Relaxed structures: amorphous Sb31Ge23P7Se39

A learned potential made each cell by melting and quenching, and DFT then relaxed it at 0 K.

A cell of the glass, with its volume free (23 Ge, 7 P, 31 Sb and 39 Se atoms), relaxed in r2SCAN+rVV10:
100
Lattice="14.1225 0 0 0 14.1225 0 0 0 14.1225" pbc="T T T"
Se 5.998 0.9 0.249
Se 12.858 1.937 0.164
Se 3.807 3.544 0.276
Se 10.297 5.317 0.472
Se 1.215 13.009 0.536
Ge 0.548 10.511 0.845
Ge 1.867 6.998 0.876
Ge 5.96 4.468 0.976
Sb 12.817 4.778 1.098
Se 7.634 7.744 1.073
Sb 1.028 1.319 1.429
P 2.167 4.644 1.427
Sb 7.793 10.552 1.584
Se 13.88 7.037 2.05
Ge 9.578 6.823 2.23
Se 8.807 13.257 2.226
Sb 7.912 3.186 2.293
Se 5.23 6.32 2.283
Se 12.414 12.216 2.29
Sb 11.332 8.862 2.466
Sb 5.814 13.634 2.829
Ge 2.732 8.377 2.88
Sb 10.92 1.791 2.986
Se 4.576 9.969 3.17
Ge 3.497 5.016 3.339
Se 1.033 10.105 3.492
Ge 13.492 1.289 3.594
Ge 11.689 4.334 3.556
Se 3.194 13.788 3.555
Ge 10.42 12.192 3.652
Se 9.468 9.978 3.991
Ge 6.437 1.883 4.063
Ge 2.942 11.48 4.109
Sb 8.844 5.199 4.223
Se 2.684 6.783 4.711
Sb 13.956 3.614 4.849
Sb 4.179 3.02 5.002
Sb 6.646 6.96 4.978
Se 6.658 12.04 5.197
Sb 13.987 13.308 5.17
Ge 10.358 1.408 5.558
Se 13.609 6.914 6.041
Ge 7.823 1.46 6.132
Ge 10.411 7.659 6.114
Sb 11.211 13.022 6.067
Ge 5.579 4.858 6.397
Sb 5.204 10.079 6.386
Se 2.976 11.427 6.473
Se 8.038 8.181 6.906
Sb 12.347 2.684 7.037
Ge 6.524 13.586 7.194
Se 7.485 3.626 7.316
Se 1.93 4.465 7.266
Sb 13.692 9.174 7.335
Se 11.122 9.526 7.584
Sb 14.085 0.456 7.718
Se 10.579 5.575 7.696
Se 3.164 7.846 7.797
Se 8.49 12.217 7.799
Ge 1.977 2.193 8.156
Ge 3.915 5.546 8.217
Sb 13.309 5.589 8.324
Se 4.2 1.59 8.573
Se 5.615 10.62 8.946
Sb 7.157 6.528 9.158
Se 10.042 1.297 9.301
P 9.703 6.452 9.587
P 13.956 7.855 9.568
Ge 3.852 9.178 9.696
Ge 8.922 13.322 9.792
Se 1.997 10.599 10.306
Sb 12.183 10.901 10.321
Se 1.304 2.525 10.454
Sb 4.84 5.044 10.666
P 12.157 8.306 10.749
Sb 8.409 2.78 10.841
Se 6.872 13.989 10.836
P 11.999 4.348 10.937
Sb 3.475 12.734 10.931
Ge 3.73 2.091 11.057
P 9.883 4.912 11.108
Se 7.229 8.292 11.11
Se 9.779 11.558 11.205
Sb 12.067 1.808 11.733
Sb 4.717 7.7 11.793
Sb 1.412 0.246 12.032
Se 1.29 5.216 12.039
Sb 1.499 7.833 12.357
Se 13.296 11.677 12.539
Ge 13.136 5.562 12.62
P 12.985 7.963 12.752
Ge 8.686 6.785 12.896
Se 9.73 1.992 12.966
Se 6.929 4.915 12.959
Se 6.444 11.137 13.303
Sb 7.757 13.503 13.279
Sb 3.992 12.363 13.851
Se 2.845 10.025 14.015
Sb 11.22 12.444 14.022
Sb 10.103 9.8 14.113

A cell of the glass, with its volume free (23 Ge, 7 P, 31 Sb and 39 Se atoms), relaxed in r2SCAN+rVV10:
100
Lattice="14.0441 0 0 0 14.0441 0 0 0 14.0441" pbc="T T T"
Sb 4.378 11.406 0.201
Ge 11.712 2.258 0.378
P 9.48 3.198 0.407
Ge 0.669 12.706 0.51
Sb 9.531 5.793 0.565
Sb 6.972 12.664 0.697
Ge 7.494 8.667 1.067
Ge 3.239 0 1.22
Ge 11.055 12.878 1.396
Se 5.665 0.969 1.514
Se 13.36 7.644 1.496
Se 1.754 2.128 1.729
Sb 0.285 5.117 1.718
Sb 3.271 7.294 1.668
Ge 5.095 9.3 1.688
Sb 10.484 10.208 1.889
Se 6.112 4.816 2.162
Se 1.537 10.856 2.301
P 13.196 13.461 2.253
Se 9.464 0.346 2.452
Sb 12.026 3.726 2.882
Sb 8.072 3.752 3.605
Ge 4.381 5.728 3.586
Sb 10.069 5.954 3.558
Sb 1.435 8.366 3.634
Sb 8.285 10.985 3.582
Ge 13.701 11.594 3.575
Ge 11.364 1.072 3.86
Se 12.121 9.824 3.908
Se 4.28 12.76 3.913
Sb 5.25 10.336 4.219
Se 0.568 5.877 4.279
Sb 7.869 8.151 4.412
Sb 2.56 3.953 4.689
Se 4.564 2.036 5.073
Se 7.516 0.517 5.422
Se 11.392 12.983 5.356
Se 0.26 1.587 5.49
Se 3.356 8.972 5.498
Ge 8.965 12.672 5.647
Sb 5.324 7.05 5.747
Se 10.356 2.394 5.772
Se 0.645 11.871 5.807
Sb 12.65 3.643 5.885
Se 7.057 4.607 5.894
Sb 3.433 13.994 6.06
Ge 13.375 13.726 6.584
Sb 9.51 5.553 6.663
Se 12.197 6.993 6.848
Ge 6.383 11.343 6.94
Sb 2.824 5.49 7.162
Sb 8.376 8.131 7.301
Sb 11.014 9.266 7.382
Ge 6.867 1.228 7.68
Sb 4.688 3.22 7.849
Se 8.684 11.714 7.813
P 5.424 13.4 7.828
P 0.582 4.718 8.111
Se 1.095 8.523 8.395
Se 5.445 9.732 8.574
Se 2.698 1.788 8.839
Sb 9.349 1.259 8.861
Sb 3.317 11.179 8.917
Ge 13.416 6.672 9.021
Ge 12.975 13.976 9.04
Sb 8.794 4.194 9.156
Se 12.396 2.093 9.537
Se 11.423 12.288 9.697
Ge 1.553 3.624 9.899
P 4.63 13.198 9.881
Se 10.839 9.147 10.061
Se 10.985 5.041 10.252
Se 5.582 3.692 10.366
Se 4.164 6.97 10.473
Ge 2.087 8.11 10.486
Se 0.747 13.159 10.477
Sb 13.352 10.723 10.612
P 6.502 12.333 10.734
Ge 3.544 4.718 11.022
Se 7.744 7.19 11.024
Ge 10.099 7.076 11.091
Se 2.664 10.299 11.324
Ge 8.972 0.83 11.531
Ge 0.238 2.582 11.781
Se 0.502 7.128 11.957
Sb 5.819 10.174 12.038
P 6.967 13.786 12.311
Se 8.486 3.053 12.399
Ge 13.904 0.212 12.543
Se 3.323 0.601 12.71
Sb 11.208 13.898 12.863
Se 12.802 4.005 13.023
Sb 5.613 1.948 13.076
Se 11.059 7.391 13.212
Se 8.124 10.353 13.341
Se 13.143 10.804 13.328
Se 3.598 4.519 13.423
Ge 2.06 2.659 13.491
Sb 6.958 6.464 13.468
Sb 0.957 8.848 13.927

A cell of the glass, with its volume free (23 Ge, 7 P, 31 Sb and 39 Se atoms), relaxed in r2SCAN+rVV10:
100
Lattice="14.0513 0 0 0 14.0513 0 0 0 14.0513" pbc="T T T"
Sb 10.32 10.12 0.03
Ge 0.138 8.203 0.067
Ge 1.793 11.747 0.17
Sb 13.015 1.422 0.455
Se 9.633 1.203 0.678
Ge 2.227 4.657 0.674
Ge 4.298 8.177 0.881
Sb 5.302 11.917 1.017
Se 11.905 8.343 1.056
Ge 8.579 13.175 1.218
Se 13.755 12.685 1.398
Ge 6.406 1.974 1.715
Se 7.916 8.619 1.736
Se 14.024 5.555 1.97
Sb 6.084 6.57 2.142
P 1.052 9.14 2.19
Se 10.099 11.635 2.19
Sb 3.72 1.922 2.472
Se 3.819 4.68 2.545
Se 3.063 13.028 2.452
P 0.069 1.921 2.701
Se 3.217 9.288 2.762
Se 6.896 13.764 2.8
Sb 9.858 7.811 3.351
Ge 0.507 7.312 3.503
Se 7.327 3.368 3.592
Sb 6.618 10.263 3.621
Ge 13.348 10.385 3.586
Ge 13.615 3.932 3.803
Se 10.454 0.753 4.001
Se 11.302 4.604 3.999
Sb 13.039 0.246 4.35
Ge 2.923 12.392 4.748
Se 12.786 8.144 4.838
Se 2.364 6.739 4.888
Sb 5.858 7.763 4.906
Ge 9.119 9.81 5.108
Sb 1.895 4.211 5.228
Sb 5.76 2.2 5.28
Ge 10.882 2.676 5.311
Sb 8.303 6.2 5.252
Se 11.158 11.234 5.285
Se 0.938 11.174 5.396
Se 2.435 0.543 5.547
Se 4.973 11.618 5.68
Se 13.065 2.161 6.167
Sb 8.052 0.815 6.525
Sb 2.453 9.042 6.936
Se 9.306 3.06 7.037
Se 5.301 4.16 6.968
Sb 9.929 7.816 6.997
Se 8.438 11.494 7.422
Sb 12.157 5.792 7.73
Sb 6.165 9.351 7.746
Se 11.497 13.707 7.675
Se 1.527 4.425 7.81
Sb 13.86 8.107 7.922
Sb 11.041 11.182 7.872
Sb 3.267 0.339 8.018
Ge 3.533 3.087 8.246
Se 4.28 7.793 8.582
Se 6.791 0.611 8.821
Se 0.879 0.83 8.799
Se 8.08 7.726 8.872
Se 2.232 10.869 8.977
P 0 11.19 9.168
Ge 7.821 12.573 9.483
Sb 7.49 4.319 9.791
Se 11.876 2.51 9.882
Ge 11.825 0.085 9.999
Se 6.264 10.822 10.23
Sb 1.364 7.399 10.286
Ge 11.788 6.172 10.375
Ge 0.114 13.244 10.385
Ge 8.53 9.507 10.735
Ge 13.819 9.454 10.799
Sb 3.847 3.309 10.893
Se 11.479 8.548 10.931
Sb 0.939 3.282 11.117
P 9.67 5.086 11.129
Sb 5.364 5.8 11.277
Sb 9.83 12.9 11.337
Se 3.839 13.443 11.401
Sb 6.751 2.228 11.758
Ge 10.698 3.077 11.881
Sb 13.815 5.823 12.12
Se 7.377 8.001 12.342
Ge 9.151 1.233 12.376
Ge 1.641 13.487 12.359
P 0.216 10.283 12.935
P 1.347 1.673 13.174
Sb 8.974 6.186 13.345
Se 4.485 9.926 13.341
Sb 12.421 11.952 13.319
Ge 4.906 0.304 13.411
Se 7.565 12.091 13.431
Sb 6.573 4.48 13.616
Se 2.906 6.772 13.6
Se 11.912 3.843 13.809
P 3.369 2.115 13.95

A cell of the glass, with its volume free (23 Ge, 7 P, 31 Sb and 39 Se atoms), relaxed in r2SCAN+rVV10:
100
Lattice="14.0723 0 0 0 14.0723 0 0 0 14.0723" pbc="T T T"
Ge 0.165 7.098 0.017
Se 1.361 9.187 0.017
P 6.978 9.423 0.051
Sb 11.243 2.684 0.524
Sb 7.491 3.466 0.534
Se 7.182 13.24 0.697
Sb 1.418 1.081 0.957
Se 12.129 7.322 1.216
Sb 1.36 5.157 1.424
Se 8.91 9.501 1.466
Se 11.19 13.389 1.541
P 4.79 8.189 1.63
Sb 4.829 3.328 1.654
Sb 8.005 6.065 1.664
Ge 2.618 8.929 2.049
Sb 4.628 12.573 2.367
Sb 12.08 4.11 2.917
Se 13.008 10.666 2.91
Sb 5.413 6.06 3.013
Se 8.394 1.354 3.139
Ge 1.322 7.255 3.22
Se 2.533 11.073 3.155
Ge 9.484 13.247 3.18
Ge 8.315 11.03 3.31
P 5.99 10.651 3.456
Sb 12.848 8.192 3.615
Se 0.307 13.912 3.812
Sb 9.4 4.441 3.964
Se 2.36 3.024 4.155
P 4.484 0.027 4.531
Sb 9.438 7.224 4.596
Ge 6.575 1.198 4.741
Sb 12.149 1.913 4.836
Ge 13.308 11.989 5.038
Se 6.382 3.515 5.184
Se 2.645 6.946 5.182
Ge 2.088 0.776 5.332
Se 6.995 7.039 5.316
Se 10.726 12.924 5.28
Sb 9.892 10.332 5.422
Se 13.331 5.51 5.532
P 5.505 10.746 5.574
Ge 3.105 9.968 5.869
Sb 3.89 4.087 6.013
Ge 5.345 12.943 6.404
Se 7.489 13.974 6.486
Sb 0.027 3.086 6.638
Sb 10.041 2.937 6.684
Ge 0.842 6.762 6.761
Sb 7.44 9.564 6.952
Se 2.009 11.948 6.965
Se 13.99 8.938 7.151
Se 10.142 7.459 7.353
Se 3.676 2.154 7.754
Sb 13.452 0.284 7.895
Ge 7.783 4.556 8.077
Sb 12.047 4.578 8.092
Se 4.101 8.889 8.172
Ge 11.943 8.586 8.449
Sb 3.725 13.099 8.496
Ge 11.053 1.296 8.632
Se 11.208 10.854 8.633
Se 5.431 5.486 8.737
Se 1.724 5.792 8.74
Se 7.404 11.422 8.793
Se 7.127 2.313 9.207
Ge 4.859 3.325 9.545
Sb 13.451 11.887 9.492
Sb 5.064 10.937 9.832
Se 0.903 1.105 9.903
Sb 2.192 8.167 9.9
Se 9.321 5.549 9.992
Se 9.792 13.877 10.038
P 11.755 2.934 10.159
Ge 7.088 6.522 10.998
Ge 12.326 8.234 11.006
Se 5.801 13.608 11.042
Ge 13.206 1.626 11.43
Ge 9.828 3.637 11.368
Se 4.294 7.886 11.448
Sb 11.877 13.351 11.501
Ge 7.817 2.091 11.619
Sb 2.908 3.42 11.574
Se 13.805 6.468 11.795
Se 13.333 10.203 11.902
Se 10.232 8.393 12.139
Sb 2.563 12.893 12.088
Se 6.58 4.284 12.231
Se 7.616 10.455 12.167
Ge 6.161 12.243 12.889
Sb 3.765 1.235 13.247
Se 10.62 4.865 13.28
P 7.029 7.294 13.497
Se 4.1 11.234 13.547
Sb 9.721 12.73 13.476
Sb 13.942 3.01 13.572
Ge 4.674 7.012 13.69
Sb 11.267 10.162 13.824
Se 0.595 12.969 13.826
Ge 3.611 4.788 13.877

A cell of the glass, with its volume free (23 Ge, 7 P, 31 Sb and 39 Se atoms), relaxed in r2SCAN+rVV10:
100
Lattice="14.1658 0 0 0 14.1658 0 0 0 14.1658" pbc="T T T"
Sb 5.343 7.612 0.213
Se 8.711 2.811 0.543
Ge 7.197 4.552 0.514
Se 3.214 10.763 0.625
Se 10.648 7.812 0.697
P 7.632 6.806 0.929
Sb 11.057 4.799 1.19
Sb 12.758 10.578 1.314
Se 5.16 3.679 1.379
Sb 1.304 9.241 1.464
Se 10.191 11.771 1.54
Sb 3.704 5.804 1.773
Sb 5.413 10.024 1.794
P 11.559 2.291 1.927
Ge 1.042 2.148 2.08
Sb 1.376 13.621 2.086
Sb 13.654 5.835 2.336
Sb 8.204 13.942 2.767
Sb 11.888 8.069 2.998
P 13.264 2.778 3.19
Ge 7.794 7.086 3.271
Se 13.245 13.185 3.28
Se 8.541 9.351 3.536
Ge 9.901 1.689 3.632
Se 2.613 3.13 3.583
Sb 1.915 7.979 4.03
Sb 9.927 5.638 4.117
Se 4.527 13.174 4.122
Sb 6.082 1.207 4.215
Se 8.367 3.415 4.267
Sb 4.326 9.603 4.437
Ge 13.159 0.962 4.649
Sb 5.512 6.975 4.696
Se 10.844 11.797 5.242
Ge 8.629 12.81 5.199
Se 0.14 9.179 5.52
P 11.102 1.228 5.645
Ge 0.903 11.603 5.563
Sb 10.121 8.917 5.66
P 6.953 11.232 5.916
Se 5.116 4.086 5.966
Se 13.665 4.797 5.999
Sb 1.705 3.342 6.081
Se 0.696 0.927 6.294
Sb 11.366 3.71 6.449
Se 9.349 6.551 6.53
Sb 3.835 13.688 6.563
Sb 7.6 0.646 6.723
P 8.061 9.836 7.157
P 6.163 12.759 7.338
Sb 6.614 7.51 7.429
Se 2.66 11.593 7.372
Se 2.399 6.215 7.553
Ge 11.492 11.639 7.589
Se 13.757 12.23 7.721
Ge 4.704 5.433 8.035
Se 4.686 9.224 7.991
Sb 5.652 2.723 8.113
Se 7.938 4.033 8.318
Se 11.569 9.389 8.524
Se 9.914 12.908 8.803
Sb 0.048 9.283 8.923
Se 11.716 3.474 9.075
Se 0.988 3.261 9.251
Ge 2.984 1.69 9.559
Sb 8.6 10.653 9.62
Ge 1.529 5.672 9.699
Ge 6.422 12.282 9.669
Sb 9.418 2.511 9.828
Se 13.643 6.823 9.976
Ge 7.114 6.533 10.229
Se 6.592 0.402 10.343
Ge 13.634 1.527 10.388
Se 9.569 6.727 10.394
Ge 4.689 9.367 10.367
Se 4.426 11.69 10.794
Se 1.656 0.2 11.206
Sb 12.742 12.419 11.155
Se 6.801 8.822 11.309
Se 0.285 10.52 11.295
Se 4.211 2.853 11.401
Sb 3.597 5.848 11.42
Se 2.778 8.407 11.383
Ge 9.549 4.622 11.525
Se 10.767 10.881 12.108
Se 7.152 4.675 12.223
Ge 13.295 2.623 12.676
Sb 12.005 4.968 12.692
Se 10.253 0.438 12.764
Ge 2.847 1.529 12.86
Sb 6.62 0.516 13.004
Ge 12.274 8.922 13.24
Se 7.297 12.166 13.187
Ge 9.64 12.432 13.568
Ge 2.26 5.319 13.729
Ge 1.234 3.069 13.95
Sb 0.264 7.03 14.014
Sb 13.686 12.935 13.997
Se 4.217 14.096 13.993
Ge 12.164 0.96 14.132

A cell of the glass, with its volume free (23 Ge, 7 P, 31 Sb and 39 Se atoms), relaxed in r2SCAN+rVV10:
100
Lattice="14.128 0 0 0 14.128 0 0 0 14.128" pbc="T T T"
Sb 11.709 9.991 0.033
Sb 6.619 4.04 0.074
P 5.362 7.941 0.416
Se 13.519 11.829 0.577
Se 9.483 12.581 0.838
Sb 11.926 4.336 0.906
P 6.721 6.409 1.193
Sb 1.984 6.772 1.25
Se 2.164 9.361 1.404
Sb 11.466 0.026 1.534
Ge 8.889 7.309 1.582
Sb 6.015 12.126 1.926
Ge 1.84 2.793 1.986
Se 0.5 0.701 2.138
Se 4.226 1.4 2.096
Sb 3.332 13.049 2.364
Ge 10.269 5.565 2.629
Se 11.826 9.232 2.557
Sb 14.03 5.143 2.712
Ge 13.346 11.074 2.862
Se 3.382 5.8 3.219
Sb 8.43 9.349 3.284
Ge 5.771 6.181 3.42
Sb 5.498 9.664 3.375
Sb 10.062 1.728 3.54
Se 6.537 3.834 3.559
Sb 1.734 10.316 3.732
Se 7.254 13.516 3.746
Se 12.058 12.885 3.836
Sb 12.614 2.732 4.247
Sb 12.034 6.586 4.399
Ge 0.37 0.748 4.612
Se 1.912 2.882 4.552
Sb 8.826 4.559 4.591
Sb 4.277 1.766 4.77
Se 1.167 8 4.825
Sb 7.761 7.339 5.239
Se 3.631 13.328 5.276
Se 6.13 10.408 5.824
Sb 9.889 14.107 5.88
Se 12.234 10.113 5.952
Sb 6.153 12.974 6.011
Sb 12.322 4.518 6.459
Ge 0.129 9.105 6.626
Se 8.485 2.105 6.991
Sb 10.076 7.782 7.004
Se 1.778 5.403 7.068
Sb 13.824 13.172 7.32
Se 2.734 1.506 7.463
Se 1.768 10.624 7.476
Se 11.787 0.743 7.563
Se 6.573 4.773 7.624
Se 4.376 7.728 7.832
P 9.76 11.669 7.98
Ge 12.058 11.295 8.064
P 8.805 9.762 8.231
Sb 10.362 3.459 8.316
Ge 2.023 3.528 8.429
Se 13.426 7.702 8.398
Ge 6.393 2.338 8.54
Sb 8.841 5.88 8.736
Sb 5.264 9.924 9.01
Ge 3.233 13.673 8.965
Ge 5.055 5.885 9.121
Ge 1.571 6.722 9.244
Se 14.11 2.933 9.496
P 0.914 13.273 9.696
Ge 1.184 10.908 9.845
Se 6.715 12.965 9.782
Se 3.566 4.324 10.139
Sb 12.856 9.657 10.089
P 9.207 9.036 10.293
Sb 9.516 13.193 10.337
Ge 14.072 5.106 10.579
Se 7.261 2.599 10.789
Ge 6.894 8.846 10.879
Ge 3.36 10.01 10.914
Se 11.674 5.571 10.953
P 6.226 6.573 11.062
Se 3.616 0.818 11.154
Se 9.63 10.84 11.594
Sb 11.841 1.733 11.697
Ge 5.474 13.414 11.734
Sb 8.084 4.85 11.802
Se 11.991 13.302 11.768
Se 2.617 7.985 12.08
Ge 1.38 13.948 12.065
Ge 4.506 11.36 12.637
Ge 4.544 6.73 12.738
Se 0.737 4.597 12.783
Ge 8.854 13.966 13.016
Sb 0.14 2.076 13.294
Ge 11.797 6.386 13.266
Se 9.63 7.591 13.412
Se 13.452 8.095 13.382
Sb 6.698 9.853 13.399
Se 4.18 4.503 13.526
Se 6.523 0.364 13.581
Se 9.931 1.988 13.582
Se 2.766 12.349 13.917
